Relaxed structures: Ti5B6

In Ti5B6, one Ti atom in 20 (site 3 of 3) was replaced by Mo, Ta or W. All runs used one cell of 44 atoms, in which the atoms and the lattice relaxed.

Mo substituting for Ti (site 3 of 3) in Ti5B6 (Cmmm), 1 in 20, relaxed in r2SCAN:
44
Lattice="0 0 6.5102 6.0731 0.0001 -3.2551 1.5185 11.0932 -3.2551" pbc="T T T"
B 6.072 10.218 -4.883
B 4.55 5.046 -3.251
B 6.073 6.034 -3.255
Ti 3.038 8.553 -3.254
Ti 6.072 8.56 -3.256
B 4.555 0.886 -1.628
B 3.036 1.826 -1.628
B 6.076 1.806 -1.628
Mo 3.037 4.316 -1.628
Ti 6.089 4.315 -1.628
Ti 1.511 6.772 -1.628
Ti 4.562 6.771 -1.628
B 1.517 9.285 -1.628
B 4.555 9.283 -1.628
B 3.037 10.212 -1.628
B 6.072 10.213 -1.628
Ti 0 -0.001 0.001
Ti 3.037 0.005 0.005
Ti 1.523 2.543 -0.005
Ti 4.55 2.544 -0.005
B 1.523 5.046 -0.003
B 4.55 5.046 -0.004
B 3.037 6.037 0
B 6.073 6.034 0
Ti 3.038 8.553 -0.001
Ti 6.072 8.56 0
B 1.517 0.88 1.628
B 4.556 0.88 1.628
B 3.036 1.807 1.628
B 6.07 1.806 1.628
Ti 3.037 4.33 1.628
Ti 6.058 4.314 1.628
Ti 1.517 6.771 1.628
Ti 4.557 6.769 1.628
B 1.518 9.284 1.628
B 4.556 9.285 1.628
B 3.039 10.216 1.628
Ti 0 -0.001 3.255
Ti 3.037 0.005 3.251
Ti 1.523 2.543 3.26
Ti 4.55 2.544 3.26
B 1.523 5.046 3.258
B 3.037 6.037 3.255
B 1.518 0.885 4.883

Mo substituting for Ti (site 3 of 3) in Ti5B6 (Cmmm), 1 in 20, relaxed in PBEsol:
44
Lattice="0 0 6.4547 6.0496 0.0001 -3.2274 1.5126 11.032 -3.2274" pbc="T T T"
B 6.049 10.159 -4.841
B 4.533 5.016 -3.223
B 6.05 6.004 -3.227
Ti 3.026 8.503 -3.226
Ti 6.049 8.509 -3.228
B 4.537 0.883 -1.614
B 3.025 1.824 -1.614
B 6.053 1.801 -1.614
Mo 3.025 4.295 -1.614
Ti 6.063 4.291 -1.614
Ti 1.505 6.735 -1.614
Ti 4.544 6.735 -1.614
B 1.511 9.228 -1.614
B 4.538 9.226 -1.614
B 3.025 10.154 -1.614
B 6.049 10.154 -1.614
Ti 0 -0.001 0
Ti 3.025 0.004 0.004
Ti 1.516 2.532 -0.005
Ti 4.533 2.532 -0.005
B 1.517 5.016 -0.004
B 4.533 5.016 -0.004
B 3.025 6.007 0
B 6.05 6.004 0
Ti 3.026 8.503 -0.001
Ti 6.049 8.509 0
B 1.511 0.877 1.614
B 4.538 0.877 1.614
B 3.025 1.802 1.614
B 6.046 1.801 1.614
Ti 3.025 4.305 1.614
Ti 6.037 4.291 1.614
Ti 1.511 6.734 1.614
Ti 4.539 6.732 1.614
B 1.513 9.228 1.614
B 4.538 9.228 1.614
B 3.027 10.157 1.614
Ti 0 -0.001 3.227
Ti 3.025 0.004 3.224
Ti 1.516 2.532 3.232
Ti 4.533 2.532 3.232
B 1.517 5.016 3.231
B 3.025 6.007 3.227
B 1.513 0.882 4.841

Ta substituting for Ti (site 3 of 3) in Ti5B6 (Cmmm), 1 in 20, relaxed in r2SCAN:
44
Lattice="0 0 6.5301 6.0803 0 -3.2651 1.5201 11.1217 -3.2651" pbc="T T T"
B 6.08 10.24 -4.898
B 4.563 5.073 -3.27
B 6.08 6.054 -3.265
Ti 3.041 8.581 -3.265
Ti 6.08 8.584 -3.265
B 4.56 0.88 -1.633
B 3.04 1.818 -1.633
B 6.082 1.805 -1.633
Ta 3.04 4.322 -1.633
Ti 6.08 4.328 -1.633
Ti 1.51 6.8 -1.633
Ti 4.57 6.8 -1.633
B 1.52 9.308 -1.633
B 4.56 9.308 -1.633
B 3.04 10.237 -1.633
B 6.08 10.237 -1.633
Ti 3.04 0 0.002
Ti 1.517 2.536 0.003
Ti 4.564 2.536 0.003
B 1.517 5.073 0.005
B 4.563 5.073 0.005
B 3.04 6.07 0.008
B 6.08 6.054 0
Ti 3.041 8.581 0
Ti 6.08 8.584 0
Ti 1.52 11.117 0
B 1.52 0.876 1.633
B 4.561 0.876 1.633
B 3.04 1.806 1.633
B 6.079 1.805 1.633
Ti 3.04 4.334 1.633
Ti 6.08 4.328 1.633
Ti 1.515 6.794 1.633
Ti 4.565 6.794 1.633
B 1.52 9.307 1.633
B 4.56 9.308 1.633
B 3.041 10.239 1.633
Ti 3.04 0 3.263
Ti 1.517 2.536 3.262
Ti 4.564 2.536 3.262
B 1.517 5.073 3.26
B 3.04 6.07 3.257
Ti 1.52 11.117 3.265
B 1.52 0.88 4.898

Ta substituting for Ti (site 3 of 3) in Ti5B6 (Cmmm), 1 in 20, relaxed in PBEsol:
44
Lattice="0 0 6.4754 6.0567 0 -3.2377 1.5142 11.0602 -3.2377" pbc="T T T"
B 6.056 10.181 -4.857
B 4.546 5.043 -3.244
B 6.057 6.024 -3.238
Ti 3.029 8.53 -3.238
Ti 6.056 8.533 -3.238
Ti 4.542 11.059 -3.236
B 4.543 0.877 -1.619
B 3.028 1.813 -1.619
B 6.058 1.8 -1.619
Ta 3.028 4.298 -1.619
Ti 6.056 4.305 -1.619
Ti 1.505 6.763 -1.619
Ti 4.552 6.763 -1.619
B 1.514 9.251 -1.619
B 4.542 9.251 -1.619
B 3.029 10.178 -1.619
B 6.056 10.178 -1.619
Ti 1.51 2.524 0.004
Ti 4.546 2.524 0.004
B 1.51 5.043 0.006
B 4.546 5.043 0.006
B 3.028 6.04 0.008
B 6.057 6.024 0
Ti 3.029 8.53 0
Ti 6.056 8.533 0
Ti 1.514 11.055 0
Ti 4.542 11.059 -0.001
B 1.514 0.873 1.619
B 4.543 0.873 1.619
B 3.028 1.802 1.619
B 6.056 1.8 1.619
Ti 3.028 4.311 1.619
Ti 6.057 4.305 1.619
Ti 1.509 6.757 1.619
Ti 4.547 6.757 1.619
B 1.514 9.25 1.619
B 4.543 9.251 1.619
B 3.029 10.18 1.619
Ti 1.51 2.524 3.234
Ti 4.546 2.524 3.234
B 1.51 5.043 3.231
B 3.028 6.04 3.229
Ti 1.514 11.055 3.238
B 1.514 0.877 4.857

W substituting for Ti (site 3 of 3) in Ti5B6 (Cmmm), 1 in 20, relaxed in r2SCAN:
44
Lattice="0 0 6.5098 6.072 0.0001 -3.2549 1.5182 11.0905 -3.2549" pbc="T T T"
B 6.07 10.217 -4.882
B 6.072 6.031 -3.255
Ti 3.037 8.551 -3.254
Ti 6.071 8.558 -3.255
B 4.548 5.042 -3.248
B 4.554 0.888 -1.627
B 3.036 1.838 -1.627
B 6.075 1.806 -1.627
W 3.036 4.317 -1.627
Ti 6.082 4.312 -1.627
Ti 1.509 6.773 -1.627
Ti 4.563 6.772 -1.627
B 1.517 9.283 -1.627
B 4.555 9.281 -1.627
B 3.037 10.21 -1.627
B 6.071 10.21 -1.627
Ti 0 -0.001 0.001
Ti 3.036 0.006 0.004
Ti 1.521 2.542 -0.003
Ti 4.551 2.543 -0.003
B 1.524 5.042 -0.006
B 4.548 5.042 -0.006
B 3.036 6.037 -0.002
B 6.072 6.031 0
Ti 3.037 8.551 -0.001
Ti 6.071 8.558 0
B 1.517 0.879 1.627
B 4.555 0.879 1.627
B 3.036 1.806 1.627
B 6.069 1.805 1.627
Ti 3.036 4.325 1.627
Ti 6.063 4.312 1.627
Ti 1.516 6.767 1.627
Ti 4.556 6.766 1.627
B 1.518 9.282 1.627
B 4.555 9.283 1.627
B 3.039 10.214 1.627
Ti 0 -0.001 3.254
Ti 3.036 0.006 3.251
Ti 1.521 2.542 3.258
Ti 4.551 2.543 3.258
B 1.524 5.042 3.261
B 3.036 6.037 3.257
B 1.518 0.887 4.882

W substituting for Ti (site 3 of 3) in Ti5B6 (Cmmm), 1 in 20, relaxed in PBEsol:
44
Lattice="0 0 6.4554 6.0489 0.0001 -3.2277 1.5124 11.0307 -3.2277" pbc="T T T"
B 6.047 10.159 -4.842
B 4.532 5.013 -3.222
B 6.049 6.002 -3.228
Ti 3.026 8.502 -3.227
Ti 6.048 8.508 -3.228
B 4.536 0.884 -1.614
B 3.024 1.834 -1.614
B 6.052 1.8 -1.614
W 3.025 4.294 -1.614
Ti 6.057 4.29 -1.614
Ti 1.503 6.738 -1.614
Ti 4.545 6.737 -1.614
B 1.511 9.227 -1.614
B 4.537 9.226 -1.614
B 3.025 10.152 -1.614
B 6.048 10.153 -1.614
Ti 0 -0.001 0
Ti 3.024 0.005 0.003
Ti 1.514 2.53 -0.003
Ti 4.534 2.531 -0.002
B 1.517 5.013 -0.006
B 4.532 5.013 -0.006
B 3.025 6.009 -0.001
B 6.049 6.002 0
Ti 3.026 8.502 -0.001
Ti 6.048 8.508 0
B 1.511 0.876 1.614
B 4.538 0.876 1.614
B 3.024 1.801 1.614
B 6.046 1.8 1.614
Ti 3.024 4.301 1.614
Ti 6.042 4.289 1.614
Ti 1.511 6.731 1.614
Ti 4.539 6.73 1.614
B 1.513 9.227 1.614
B 4.537 9.227 1.614
B 3.027 10.157 1.614
Ti 0 -0.001 3.227
Ti 3.024 0.005 3.224
Ti 1.514 2.53 3.23
Ti 4.534 2.531 3.23
B 1.517 5.013 3.233
B 3.025 6.009 3.229
B 1.513 0.883 4.842
